Relaxed structures from a DFT study of atomic F adsorbed on fluorinated β-Ga2O3(010), with 2.9 terminal F and 8.7 bridging F per nm²

They can include metastable forms and reference structures, such as a clean host or a free molecule. Learned potentials proposed many of the starting structures, and made any amorphous part.

A slab (F33Ga48O56, net moment 1 μB), relaxed in r2SCAN+rVV10 with the first 48 atoms held:
137
Lattice="11.595 0 0 -2.9132 11.8541 0 0 0 27" pbc="T T F"
F 0.421 1.846 5.002
F 6.207 1.847 5.006
F 2.45 10.017 5.001
F 8.243 10.016 5
F 1.438 5.93 5.186
F 7.235 5.929 5.186
F 4.337 5.929 5.371
F 10.134 5.93 5.371
Ga 0.072 5.023 6.224
Ga 5.868 5.022 6.224
Ga 2.802 6.839 6.224
Ga 8.6 6.838 6.224
F 1.545 0.019 6.572
F 7.342 0.02 6.572
Ga 1.179 1.976 6.566
Ga 6.975 1.976 6.567
O 1.456 3.825 6.609
F 4.438 3.794 6.647
O 7.253 3.825 6.608
F 10.237 3.793 6.646
O 1.418 8.035 6.608
O 7.216 8.034 6.609
F -1.565 8.067 6.646
F 4.232 8.066 6.645
Ga 1.692 9.885 6.566
Ga 7.489 9.884 6.566
F 1.327 11.842 6.574
F 7.125 11.844 6.573
O 0.003 5.939 7.832
O 2.871 5.923 7.832
O 5.801 5.938 7.832
O 8.669 5.922 7.832
O 2.711 2.022 7.922
O 8.508 2.022 7.923
Ga 2.882 4.02 7.894
Ga 8.68 4.019 7.893
Ga -0.009 7.841 7.893
Ga 5.79 7.84 7.894
O 0.161 9.838 7.921
O 5.959 9.839 7.92
Ga 4.268 1.071 8.055
Ga 10.066 1.071 8.054
O 0.104 1.823 8.086
O 5.9 1.823 8.087
O 2.77 10.037 8.085
O 8.567 10.038 8.085
Ga -1.396 10.79 8.053
Ga 4.402 10.79 8.053
Ga -0.035 4.848 9.321
Ga 5.763 4.847 9.327
Ga 2.91 7.012 9.322
Ga 8.721 7.013 9.319
O 4.15 3.971 9.395
O 9.954 3.974 9.373
O -1.278 7.908 9.372
O 4.522 7.88 9.379
Ga 1.347 1.862 9.54
O 1.544 3.847 9.476
O 7.334 3.848 9.463
O 1.347 8.028 9.47
O 7.135 7.995 9.463
O 4.263 0.088 9.621
O 10.064 0.05 9.577
Ga 7.13 1.854 9.56
Ga 1.534 10.025 9.571
Ga 7.327 9.993 9.555
O -1.387 11.813 9.576
O 4.412 11.796 9.586
O 0.072 5.9 10.839
Ga 2.981 4.089 10.915
Ga 8.773 4.081 10.889
O 5.831 5.827 10.897
O 2.822 6.002 10.878
O 8.604 5.991 10.854
Ga -0.097 7.817 10.893
Ga 5.713 7.758 10.89
O 0.14 1.975 11.028
O 2.799 2.09 11.038
O 8.591 2.083 10.964
O 0.091 9.806 10.989
O 5.901 9.765 10.971
Ga 10.143 1.065 11.116
O 5.973 1.964 11.079
O 2.694 9.939 11.092
O 8.514 9.88 11.058
Ga -1.491 10.78 11.111
Ga 4.329 10.763 11.125
Ga 4.383 1.064 11.214
O 4.481 7.783 12.349
O 10.021 4.134 12.359
Ga 5.834 4.795 12.428
Ga 0.027 4.929 12.387
Ga 8.628 6.98 12.401
Ga 2.831 7.092 12.365
O -1.336 7.734 12.364
Ga 1.363 1.913 12.487
Ga 7.295 1.885 12.543
O 1.565 3.939 12.489
O 7.433 3.912 12.511
O 4.155 4.106 12.498
O 7.072 7.928 12.516
O 1.255 7.987 12.507
Ga 7.251 9.937 12.545
O 1.46 0.026 12.585
Ga 1.448 10.002 12.608
O 4.414 11.837 12.61
O 7.252 11.843 12.605
O 4.378 0.056 12.774
O 2.93 2.149 13.717
F 5.832 2.143 13.737
F -0.056 2.145 13.793
O 8.733 2.102 13.807
F 3.026 9.683 13.762
F 8.809 9.717 13.772
Ga 8.952 3.951 13.884
Ga 2.903 4.112 13.918
F 5.875 5.912 13.885
F 8.579 5.91 13.884
F 0.146 5.978 13.879
F 2.869 6.055 13.876
Ga -0.271 7.926 13.889
Ga 5.559 7.883 13.876
O 5.865 9.725 13.851
O 0.016 9.766 13.861
Ga 10.091 0.901 14.227
Ga 4.5 10.914 14.226
Ga -1.384 10.965 14.203
Ga 4.458 0.941 14.474
F 3.106 11.742 15.14
F 8.663 11.852 15.059
F 2.74 0.116 15.18
F 5.87 11.844 15.258
F 9.719 4.095 15.438
F -1.092 7.771 15.416
F 4.805 7.75 15.44
F 2.388 4.103 15.561
F 4.422 1.958 15.896

A slab (F33Ga48O56, net moment 1 μB), relaxed in r2SCAN+rVV10 with the first 48 atoms held:
137
Lattice="11.595 0 0 -2.9132 11.8541 0 0 0 27" pbc="T T F"
F 0.421 1.846 5.002
F 6.207 1.847 5.006
F 2.45 10.017 5.001
F 8.243 10.016 5
F 1.438 5.93 5.186
F 7.235 5.929 5.186
F 4.337 5.929 5.371
F 10.134 5.93 5.371
Ga 0.072 5.023 6.224
Ga 5.868 5.022 6.224
Ga 2.802 6.839 6.224
Ga 8.6 6.838 6.224
F 1.545 0.019 6.572
F 7.342 0.02 6.572
Ga 1.179 1.976 6.566
Ga 6.975 1.976 6.567
O 1.456 3.825 6.609
F 4.438 3.794 6.647
O 7.253 3.825 6.608
F 10.237 3.793 6.646
O 1.418 8.035 6.608
O 7.216 8.034 6.609
F -1.565 8.067 6.646
F 4.232 8.066 6.645
Ga 1.692 9.885 6.566
Ga 7.489 9.884 6.566
F 1.327 11.842 6.574
F 7.125 11.844 6.573
O 0.003 5.939 7.832
O 2.871 5.923 7.832
O 5.801 5.938 7.832
O 8.669 5.922 7.832
O 2.711 2.022 7.922
O 8.508 2.022 7.923
Ga 2.882 4.02 7.894
Ga 8.68 4.019 7.893
Ga -0.009 7.841 7.893
Ga 5.79 7.84 7.894
O 0.161 9.838 7.921
O 5.959 9.839 7.92
Ga 4.268 1.071 8.055
Ga 10.066 1.071 8.054
O 0.104 1.823 8.086
O 5.9 1.823 8.087
O 2.77 10.037 8.085
O 8.567 10.038 8.085
Ga -1.396 10.79 8.053
Ga 4.402 10.79 8.053
Ga -0.035 4.848 9.321
Ga 5.763 4.848 9.327
Ga 2.91 7.012 9.322
Ga 8.721 7.014 9.319
O 4.151 3.971 9.395
O 9.954 3.973 9.373
O -1.278 7.908 9.372
O 4.522 7.88 9.379
Ga 1.347 1.862 9.541
O 1.544 3.847 9.476
O 7.334 3.848 9.463
O 1.347 8.028 9.471
O 7.135 7.995 9.463
O 4.263 0.088 9.621
O 10.063 0.05 9.576
Ga 7.13 1.854 9.56
Ga 1.534 10.025 9.57
Ga 7.327 9.993 9.555
O -1.387 11.812 9.576
O 4.411 11.796 9.586
O 0.072 5.899 10.838
Ga 2.982 4.089 10.914
Ga 8.772 4.081 10.889
O 5.832 5.827 10.897
O 2.822 6.002 10.877
O 8.604 5.991 10.853
Ga -0.097 7.816 10.892
Ga 5.713 7.759 10.89
O 0.14 1.975 11.028
O 2.799 2.09 11.039
O 8.591 2.083 10.964
O 0.091 9.806 10.989
O 5.901 9.765 10.971
Ga 10.143 1.065 11.116
O 5.973 1.964 11.079
O 2.694 9.94 11.092
O 8.514 9.88 11.058
Ga -1.491 10.78 11.111
Ga 4.329 10.763 11.125
Ga 4.382 1.064 11.214
O 4.481 7.782 12.349
O 10.02 4.134 12.36
Ga 5.834 4.796 12.428
Ga 0.026 4.929 12.386
Ga 8.628 6.98 12.4
Ga 2.83 7.091 12.365
O -1.337 7.734 12.363
Ga 1.363 1.912 12.488
Ga 7.293 1.886 12.544
O 1.565 3.939 12.488
O 7.432 3.912 12.512
O 4.155 4.107 12.496
O 7.072 7.928 12.516
O 1.255 7.986 12.507
Ga 7.251 9.937 12.545
O 1.46 0.025 12.586
Ga 1.448 10.002 12.608
O 4.413 11.837 12.611
O 7.251 11.843 12.606
O 4.377 0.056 12.775
O 2.928 2.149 13.719
F 5.829 2.143 13.737
F -0.057 2.146 13.793
O 8.732 2.102 13.807
F 3.025 9.682 13.762
F 8.808 9.716 13.773
Ga 8.95 3.951 13.885
Ga 2.904 4.111 13.916
F 5.876 5.911 13.886
F 8.579 5.911 13.884
F 0.146 5.977 13.879
F 2.869 6.054 13.877
Ga -0.272 7.926 13.888
Ga 5.559 7.882 13.876
O 5.864 9.724 13.851
O 0.015 9.765 13.861
Ga 10.09 0.901 14.227
Ga 4.499 10.914 14.226
Ga -1.385 10.964 14.203
Ga 4.455 0.941 14.476
F 3.105 11.742 15.14
F 8.662 11.852 15.059
F 2.741 0.111 15.183
F 5.869 11.843 15.258
F 9.708 4.094 15.444
F -1.095 7.77 15.414
F 4.808 7.751 15.442
F 2.391 4.097 15.559
F 4.422 1.953 15.899

A slab (F33Ga48O56, net moment 1 μB), relaxed in r2SCAN+rVV10 with the first 48 atoms held:
137
Lattice="11.595 0 0 -2.9132 11.8541 0 0 0 27" pbc="T T F"
F 0.421 1.846 5.002
F 6.207 1.847 5.006
F 2.45 10.017 5.001
F 8.243 10.016 5
F 1.438 5.93 5.186
F 7.235 5.929 5.186
F 4.337 5.929 5.371
F 10.134 5.93 5.371
Ga 0.072 5.023 6.224
Ga 5.868 5.022 6.224
Ga 2.802 6.839 6.224
Ga 8.6 6.838 6.224
F 1.545 0.019 6.572
F 7.342 0.02 6.572
Ga 1.179 1.976 6.566
Ga 6.975 1.976 6.567
O 1.456 3.825 6.609
F 4.438 3.794 6.647
O 7.253 3.825 6.608
F 10.237 3.793 6.646
O 1.418 8.035 6.608
O 7.216 8.034 6.609
F -1.565 8.067 6.646
F 4.232 8.066 6.645
Ga 1.692 9.885 6.566
Ga 7.489 9.884 6.566
F 1.327 11.842 6.574
F 7.125 11.844 6.573
O 0.003 5.939 7.832
O 2.871 5.923 7.832
O 5.801 5.938 7.832
O 8.669 5.922 7.832
O 2.711 2.022 7.922
O 8.508 2.022 7.923
Ga 2.882 4.02 7.894
Ga 8.68 4.019 7.893
Ga -0.009 7.841 7.893
Ga 5.79 7.84 7.894
O 0.161 9.838 7.921
O 5.959 9.839 7.92
Ga 4.268 1.071 8.055
Ga 10.066 1.071 8.054
O 0.104 1.823 8.086
O 5.9 1.823 8.087
O 2.77 10.037 8.085
O 8.567 10.038 8.085
Ga -1.396 10.79 8.053
Ga 4.402 10.79 8.053
Ga -0.049 4.847 9.319
Ga 5.761 4.849 9.322
Ga 2.909 7.013 9.327
Ga 8.707 7.013 9.321
O 4.149 3.981 9.379
O 9.949 3.953 9.372
O -1.283 7.888 9.373
O 4.521 7.89 9.395
O 7.324 3.833 9.471
O 1.537 3.866 9.464
O 1.337 8.014 9.462
O 7.127 8.015 9.475
Ga 7.326 9.999 9.541
O 10.059 0.048 9.577
O 4.26 0.064 9.587
Ga 7.138 1.835 9.571
Ga 1.345 1.867 9.555
Ga 1.542 10.007 9.56
O -1.392 11.81 9.576
O 4.409 11.772 9.62
O 8.6 5.962 10.839
Ga 8.768 4.044 10.893
Ga 2.958 4.102 10.89
O 0.067 5.87 10.853
O 5.85 5.859 10.877
O 2.839 6.033 10.896
Ga -0.101 7.78 10.89
Ga 5.689 7.772 10.915
O 2.771 2.095 10.972
O 8.581 2.054 10.989
O 0.081 9.777 10.964
O 5.873 9.771 11.04
O 8.532 9.886 11.029
Ga 4.343 1.097 11.126
Ga 10.163 1.08 11.112
O 5.978 1.92 11.092
O 0.158 1.98 11.058
O 2.699 9.896 11.079
Ga -1.47 10.796 11.116
Ga 4.289 10.797 11.213
O 4.191 4.079 12.349
O 10.009 4.127 12.363
Ga 5.841 4.771 12.365
Ga 0.044 4.881 12.4
Ga 8.646 6.931 12.387
Ga 2.838 7.064 12.428
O -1.348 7.726 12.361
Ga 1.421 1.924 12.545
O 1.6 3.933 12.516
O 7.417 3.875 12.506
O 4.516 7.751 12.496
O 1.24 7.948 12.512
O 7.107 7.923 12.488
Ga 7.311 9.948 12.489
Ga 1.379 9.975 12.544
O 1.421 0.017 12.606
O 4.259 0.023 12.611
Ga 7.224 1.859 12.608
O 7.211 11.835 12.586
O 4.296 11.805 12.774
F 2.844 9.719 13.737
O 5.743 9.713 13.719
F -0.137 2.144 13.772
F 5.647 2.178 13.762
F 8.731 9.715 13.793
O -0.06 9.759 13.808
O 2.808 2.136 13.851
O 8.657 2.096 13.86
Ga 8.944 3.935 13.888
Ga 3.114 3.978 13.876
F 5.803 5.807 13.877
F 0.093 5.95 13.884
F 2.796 5.948 13.886
F 8.526 5.883 13.879
Ga 5.767 7.751 13.915
Ga -0.278 7.91 13.886
Ga 4.173 0.947 14.227
Ga 10.056 0.896 14.204
Ga -1.418 10.96 14.227
Ga 4.217 10.921 14.475
F 0.009 0.009 15.059
F 5.567 0.119 15.14
F 5.929 11.753 15.185
F 2.802 0.018 15.259
F 3.865 4.109 15.441
F 9.768 4.09 15.415
F -1.032 7.765 15.446
F 6.288 7.766 15.556
F 4.254 9.905 15.897
